Relaxed point defects in Cu3Sn (Pmmn)

Each is one defect in a periodic cell, named by the atoms that it adds and removes. Nearby atoms may have rearranged, and its site needn't be the most stable one. Unless it was free, the lattice is the bulk crystal's, which may come from another functional.

One interstitial N atom (Cu48NSn16), relaxed in r2SCAN with the lattice free:
65
Lattice="-8.5507 -5.495 0 -8.5506 5.495 0 0 5.495 -9.6915" pbc="T T T"
Sn -11.799 4.133 -8.949
Sn -7.413 4.133 -8.949
Sn -3.249 4.123 -8.949
Sn -7.413 9.618 -8.949
Cu -11.759 6.876 -8.75
Cu -7.453 6.876 -8.75
Cu -7.497 1.381 -8.638
Cu -3.165 6.876 -8.638
Cu -9.606 -0.147 -8.146
Cu -9.606 2.908 -8.146
Cu -9.606 5.561 -8.054
Cu -9.606 8.191 -8.054
Cu -13.883 2.709 -8.002
Cu -5.329 2.709 -8.002
Cu -13.88 5.547 -8.002
Cu -5.332 5.547 -8.002
Cu -7.464 -0.113 -6.555
Cu -11.748 2.875 -6.555
Cu -7.464 2.875 -6.555
Cu -3.197 5.382 -6.555
Cu -3.202 2.72 -6.545
Cu -11.752 5.536 -6.545
Cu -7.46 5.536 -6.545
Cu -7.46 8.215 -6.545
Sn -9.606 1.381 -6.04
Cu -9.606 -1.406 -5.887
Cu -13.881 4.128 -5.853
Cu -5.331 4.128 -5.853
Cu -9.606 4.167 -5.887
Sn -13.811 1.381 -5.591
Sn -5.401 1.381 -5.591
Sn -9.606 6.876 -5.616
Sn -7.46 -1.401 -4.131
Sn -3.201 4.094 -4.131
Sn -11.752 4.163 -4.131
Sn -7.46 4.163 -4.131
N -9.606 1.381 -3.967
Cu -3.223 1.381 -3.899
Cu -7.438 6.876 -3.899
Cu -11.628 1.381 -3.723
Cu -7.585 1.381 -3.723
Cu -9.606 -2.819 -3.156
Cu -13.834 0.04 -3.195
Cu -5.379 0.04 -3.195
Cu -13.834 2.722 -3.195
Cu -5.379 2.722 -3.195
Cu -9.606 5.581 -3.156
Cu -9.606 -0.3 -3.031
Cu -9.606 3.061 -3.031
Cu -7.464 -2.716 -1.723
Cu -3.197 -0.017 -1.723
Cu -3.197 2.779 -1.723
Cu -7.464 5.478 -1.722
Cu -11.757 -0.043 -1.614
Cu -7.455 -0.043 -1.614
Cu -11.757 2.804 -1.614
Cu -7.455 2.804 -1.614
Cu -13.881 -1.367 -1.042
Cu -5.331 -1.367 -1.042
Cu -9.606 -1.409 -0.867
Cu -9.606 4.17 -0.867
Sn -13.919 1.381 -0.763
Sn -9.606 1.381 -0.772
Sn -5.293 1.381 -0.763
Sn -9.606 -4.114 -0.743
